Relaxed structures from a DFT study of these cases:
- (1-ethyl-1,4-cyclohexadiene)(ethylbenzene)ruthenium adsorbed on a full inhibitor layer of aniline (bound by aniline → C6H6N* + ½ H2; 4.5 per nm²) on bare TiN(100)
- the reaction Ru(PhEt)(Et-chd) → Ru(PhEt)* + Et-chd* (Ru(PhEt)(Et-chd) = (1-ethyl-1,4-cyclohexadiene)(ethylbenzene)ruthenium) at a full inhibitor layer of aniline (bound by aniline → C6H6N* + ½ H2; 4.5 per nm²) on bare TiN(100)
- the reaction [C6H6N]* + Ru(PhEt)(Et-chd) → [C6H6N]Ru(PhEt)* + Et-chd (Ru(PhEt)(Et-chd) = (1-ethyl-1,4-cyclohexadiene)(ethylbenzene)ruthenium) at a full inhibitor layer of aniline (bound by aniline → C6H6N* + ½ H2; 4.5 per nm²) on bare TiN(100)
- (1-ethyl-1,4-cyclohexadiene)(ethylbenzene)ruthenium adsorbed on a full inhibitor layer of aniline (bound by aniline → C6H6N* + ½ H2; 4.5 per nm²), less one molecule per cell, on bare TiN(100)
- the reaction [C6H6N]* + Ru(PhEt)(Et-chd) → [C6H6N]Ru(PhEt)* + Et-chd (Ru(PhEt)(Et-chd) = (1-ethyl-1,4-cyclohexadiene)(ethylbenzene)ruthenium) at a full inhibitor layer of aniline (bound by aniline → C6H6N* + ½ H2; 4.5 per nm²), less one molecule per cell, on bare TiN(100)
- the reaction Ru(PhEt)(Et-chd) → Ru(PhEt)* + Et-chd* (Ru(PhEt)(Et-chd) = (1-ethyl-1,4-cyclohexadiene)(ethylbenzene)ruthenium) at a full inhibitor layer of aniline (bound by aniline → C6H6N* + ½ H2; 4.5 per nm²), less one molecule per cell, on bare TiN(100)

They can include metastable forms and reference structures, such as a clean host or a free molecule. Learned potentials proposed many of the starting structures, and made any amorphous part.

A slab (C50H52N87RuTi80, net moment 0.8 μB), relaxed in r2SCAN+rVV10 with the first 80 atoms held:
270
Lattice="13.3585 0 0 0 13.3585 0 0 0 30" pbc="T T F"
N 0 0 6
N 6.679 0 6
Ti 4.676 0.668 6
Ti 11.355 0.668 6
N 2.672 1.336 6
N 9.351 1.336 6
Ti 0.668 2.004 6
Ti 7.347 2.004 6
N 5.343 2.672 6
N 12.023 2.672 6
Ti 3.34 3.34 6
Ti 10.019 3.34 6
N 1.336 4.008 6
N 8.015 4.008 6
Ti 6.011 4.676 6
Ti 12.691 4.676 6
N 4.008 5.343 6
N 10.687 5.343 6
Ti 2.004 6.011 6
Ti 8.683 6.011 6
N 0 6.679 6
N 6.679 6.679 6
Ti 4.676 7.347 6
Ti 11.355 7.347 6
N 2.672 8.015 6
N 9.351 8.015 6
Ti 0.668 8.683 6
Ti 7.347 8.683 6
N 5.343 9.351 6
N 12.023 9.351 6
Ti 3.34 10.019 6
Ti 10.019 10.019 6
N 1.336 10.687 6
N 8.015 10.687 6
Ti 6.011 11.355 6
Ti 12.691 11.355 6
N 4.008 12.023 6
N 10.687 12.023 6
Ti 2.004 12.691 6
Ti 8.683 12.691 6
Ti 0 0 8.112
Ti 6.679 0 8.112
N 4.676 0.668 8.112
N 11.355 0.668 8.112
Ti 2.672 1.336 8.112
Ti 9.351 1.336 8.112
N 0.668 2.004 8.112
N 7.347 2.004 8.112
Ti 5.343 2.672 8.112
Ti 12.023 2.672 8.112
N 3.34 3.34 8.112
N 10.019 3.34 8.112
Ti 1.336 4.008 8.112
Ti 8.015 4.008 8.112
N 6.011 4.676 8.112
N 12.691 4.676 8.112
Ti 4.008 5.343 8.112
Ti 10.687 5.343 8.112
N 2.004 6.011 8.112
N 8.683 6.011 8.112
Ti 0 6.679 8.112
Ti 6.679 6.679 8.112
N 4.676 7.347 8.112
N 11.355 7.347 8.112
Ti 2.672 8.015 8.112
Ti 9.351 8.015 8.112
N 0.668 8.683 8.112
N 7.347 8.683 8.112
Ti 5.343 9.351 8.112
Ti 12.023 9.351 8.112
N 3.34 10.019 8.112
N 10.019 10.019 8.112
Ti 1.336 10.687 8.112
Ti 8.015 10.687 8.112
N 6.011 11.355 8.112
N 12.691 11.355 8.112
Ti 4.008 12.023 8.112
Ti 10.687 12.023 8.112
N 2.004 12.691 8.112
N 8.683 12.691 8.112
N 0 0.003 10.246
Ti 4.697 0.661 10.24
Ti 11.359 0.659 10.242
N 9.353 1.331 10.246
Ti 0.676 2.013 10.222
Ti 7.349 2 10.242
N 12.016 2.672 10.242
Ti 9.991 3.346 10.226
Ti 6.049 4.689 10.238
Ti 12.712 4.676 10.227
N 10.68 5.341 10.234
Ti 1.97 6.009 10.219
Ti 8.634 5.999 10.217
N 13.355 6.685 10.24
Ti 4.708 7.325 10.217
Ti 11.373 7.333 10.213
N 2.682 8.01 10.234
N 9.355 8.008 10.236
Ti 0.67 8.689 10.208
Ti 7.346 8.671 10.225
N 5.339 9.356 10.235
N 12.014 9.355 10.227
Ti 3.311 10.037 10.22
Ti 9.984 10.044 10.214
Ti 12.732 11.35 10.231
Ti 6.057 11.365 10.233
N 4.014 12.024 10.247
N 10.687 12.025 10.243
Ti 1.989 12.687 10.242
Ti 8.645 12.691 10.234
N 6.674 0.006 10.266
N 2.679 1.333 10.254
N 5.34 2.68 10.251
Ti 3.321 3.345 10.251
N 1.336 4.009 10.254
N 8.015 3.998 10.261
N 4.009 5.34 10.251
N 6.676 6.679 10.274
N 1.339 10.686 10.255
N 8.014 10.682 10.26
Ti 5.342 2.674 12.248
Ti 3.996 5.346 12.244
Ti 10.689 5.353 12.223
Ti 2.665 8.006 12.215
Ti 9.357 8.008 12.218
Ti 5.343 9.337 12.204
Ti 12.021 9.351 12.201
Ti 3.997 12.031 12.244
Ti 10.691 12.035 12.24
Ti 9.364 1.347 12.27
Ti 2.647 1.368 12.28
N 0.663 2.001 12.278
N 7.336 2.008 12.324
Ti 12.03 2.642 12.25
N 10.041 3.33 12.323
N 12.655 4.689 12.319
N 2.009 6.028 12.331
N 8.694 6.015 12.317
N 4.659 7.349 12.342
N 11.345 7.362 12.321
N 0.668 8.683 12.281
N 7.348 8.68 12.291
N 3.354 10.001 12.328
N 10.03 10 12.31
N 2.016 12.676 12.344
N 8.698 12.684 12.35
Ti 0.01 13.342 12.293
N 4.66 0.674 12.363
N 11.351 0.661 12.361
N 3.339 3.355 12.401
Ti 1.327 4.061 12.367
N 6.005 4.691 12.401
Ti 13.337 6.696 12.377
N 6.005 11.326 12.352
N 12.683 11.343 12.378
Ti 6.646 0 12.528
Ti 8.039 4 12.509
Ti 1.364 10.655 12.49
Ti 8.056 10.673 12.477
Ti 6.672 6.659 12.58
H 10.794 10.879 14.247
H 8.565 1.383 14.303
H 13.141 4.579 14.447
H 7.113 8.055 14.409
H 4.014 10.737 14.399
N 8.26 4.008 14.479
H 11.132 5.539 14.504
N 0.083 7.008 14.53
N 6.813 7.09 14.55
N 1.359 10.439 14.522
N 8.135 10.536 14.525
N 6.666 13.299 14.5
N 0.738 4.276 14.61
H 0.571 7.902 14.565
H 5.194 2.199 14.664
H 7.241 12.49 14.74
H 8.06 4.932 14.844
H 0.42 10.274 14.878
H 7.228 10.338 14.941
C 0.605 0.153 15.025
C 12.822 2.281 15.041
C 0.696 2.943 14.956
H 4.107 7.246 14.951
H 0.58 12.435 15.032
H 11.835 0.385 15.093
C 1.847 0.816 15.103
C 12.79 0.889 15.053
C 9.115 1.846 15.124
C 1.893 2.193 15.068
H 2.84 2.716 15.086
H 11.896 2.853 15.118
H 2.763 0.241 15.21
H 4.213 4.754 15.223
C 11.137 6.395 15.182
C 10.414 11.031 15.25
C 12.3 7.157 15.349
C 8.864 3.203 15.406
C 3.585 10.941 15.374
C 9.055 10.759 15.519
C 6.328 0.632 15.631
C 5.571 1.812 15.611
C 2.198 10.765 15.56
Ru 1.542 5.853 15.653
H 9.081 6.163 15.696
C 3.538 6.758 15.734
H 9.809 13.32 15.825
C 3.606 5.352 15.898
C 9.998 6.68 15.919
C 6.543 6.966 15.902
H 6.606 4.809 16.034
H 12.324 11.613 15.991
C 9.716 1.014 16.053
H 6.25 9.078 16.157
H 5.47 11.446 16.23
C 11.297 11.394 16.254
C 12.293 8.121 16.364
C 4.415 11.298 16.425
H 2.653 8.584 16.475
H 13.197 8.701 16.516
C 6.488 5.737 16.579
C 2.726 7.512 16.609
H 4.773 3.433 16.74
C 9.232 3.658 16.692
C 6.298 8.123 16.669
C 5.301 2.497 16.784
C 6.779 0.192 16.893
C 2.853 4.726 16.93
C 10.015 7.619 16.939
C 8.685 10.779 16.885
C 1.712 10.955 16.873
H 7.412 12.675 16.929
H 2.834 3.649 17.026
H 8.993 4.667 16.991
H 0.649 10.83 17.061
C 11.195 8.308 17.183
H 7.671 10.506 17.153
C 10.146 1.501 17.279
H 9.121 7.806 17.522
C 9.876 2.829 17.593
C 1.983 6.902 17.649
C 10.886 11.501 17.574
C 3.915 11.493 17.707
C 2.037 5.496 17.788
C 6.257 5.687 17.948
C 9.568 11.164 17.877
C 2.551 11.309 17.917
H 10.633 0.846 17.988
C 5.731 2.032 18.019
C 6.044 8.068 18.026
H 11.247 9.031 17.984
C 6.484 0.864 18.059
H 0.958 8.684 18.232
H 11.578 11.809 18.349
H 6.246 4.719 18.433
H 1.438 5.007 18.548
H 4.568 11.802 18.512
H 10.153 3.226 18.563
H 5.833 8.986 18.565
C 6.039 6.842 18.688
C 1.249 7.726 18.664
H 5.494 2.577 18.925
H 9.221 11.199 18.905
H 2.13 11.455 18.906
H 6.867 0.488 19.002
H 0.333 7.214 18.972
H 3.054 8.521 19.563
H 5.85 6.789 19.753
C 2.153 7.987 19.872
H 2.463 7.051 20.341
H 1.635 8.59 20.62
